Relaxed point defects in MoN2 (P-6m2)

Each is one defect in a periodic cell, named by the atoms that it adds and removes. Nearby atoms may have rearranged, and its site needn't be the most stable one. Unless it was free, the lattice is the bulk crystal's, which may come from another functional.

P in place of one N atom (Mo24N47P), loosely relaxed in r2SCAN:
72
Lattice="5.8117 0 -7.7523 -2.9059 5.0331 -7.7523 2.9059 5.0331 7.7523" pbc="T T T"
Mo 0.013 5.034 -11.638
Mo 2.907 4.997 -11.573
N 1.45 4.177 -10.375
N 4.363 4.191 -10.388
N 2.904 6.71 -10.338
N 1.449 4.187 -8.985
N 4.362 4.238 -9.003
N 2.904 6.709 -8.964
Mo 4.288 2.553 -7.827
Mo 0.008 5.029 -7.755
Mo 2.903 5.04 -7.745
Mo 1.465 7.549 -7.744
Mo 4.357 7.541 -7.744
N 2.888 1.685 -6.519
N -1.451 4.175 -6.52
N 1.447 4.193 -6.513
N 4.342 4.202 -6.518
N 0.014 6.722 -6.516
N 2.905 6.71 -6.504
N 5.814 6.706 -6.513
N 4.359 9.21 -6.518
P 5.813 1.675 -6.445
N 2.904 1.686 -5.118
N -1.463 4.189 -5.119
N 1.446 4.198 -5.121
N 4.35 4.19 -5.119
N 0.001 6.72 -5.116
N 2.904 6.71 -5.117
N 5.809 6.703 -5.121
N 4.366 9.222 -5.118
N 5.812 1.678 -4.871
Mo 1.448 2.52 -3.886
Mo -0.004 5.042 -3.886
Mo 2.905 5.039 -3.881
Mo 5.811 5.023 -3.886
Mo 4.357 7.543 -3.882
Mo 1.465 7.551 -3.881
Mo 4.33 2.538 -3.819
Mo -1.419 7.567 -3.82
N -0.001 1.678 -2.663
N 1.445 4.214 -2.653
N 5.797 6.695 -2.654
N 1.474 9.225 -2.652
N 2.9 1.675 -2.637
N 4.344 4.206 -2.624
N 7.265 4.199 -2.636
N 0.016 6.718 -2.623
N 2.905 6.71 -2.638
N -0.002 1.677 -1.272
N 2.941 1.652 -1.251
N 1.447 4.244 -1.266
N 7.223 4.173 -1.25
N 5.766 6.682 -1.265
N 1.499 9.205 -1.264
N 4.353 4.199 -1.232
N 0.005 6.71 -1.232
N 2.904 6.71 -1.247
Mo 1.523 2.562 -0.074
Mo 0.006 9.986 -0.073
Mo 0.006 5.039 -0.004
Mo 2.91 5.046 -0.003
Mo 5.807 5.031 -0.005
Mo 1.468 7.542 -0.003
Mo 4.349 7.543 -0.003
N 1.469 4.206 1.234
N 4.36 4.199 1.239
N 2.905 6.711 1.241
N 1.46 4.19 2.634
N 4.365 4.197 2.632
N 2.905 6.71 2.628
Mo 2.915 5.038 3.868
Mo 1.456 7.542 3.867
